Relaxed crystal structures

NbGe2 (Cccm), relaxed in r2SCAN:
{"group": "Cccm", "cell": {"a": 4.95, "b": 8.489, "c": 9.263}, "sites": [["Nb", "4a", 0, 0, 0.25], ["Nb", "4e", 0.25, 0.25, 0], ["Ge", "8h", 0, 0.3401, 0.25], ["Ge", "8l", 0.2562, 0.5833, 0]]}

TaGe2 (I4/mmm), relaxed in r2SCAN:
{"group": "I4/mmm", "cell": {"a": 3.378, "c": 8.457}, "sites": [["Ta", "2a", 0, 0, 0], ["Ge", "4e", 0, 0, 0.3362]]}

WGe2 (C2/m), relaxed in r2SCAN:
{"group": "C2/m", "cell": {"a": 9.172, "b": 3.196, "c": 7.801, "beta": 116.96}, "sites": [["W", "4i", 0.1421, 0, 0.1862], ["Ge", "4i", 0.1539, 0, 0.5417], ["Ge", "4i", 0.3892, 0, 0.103]]}
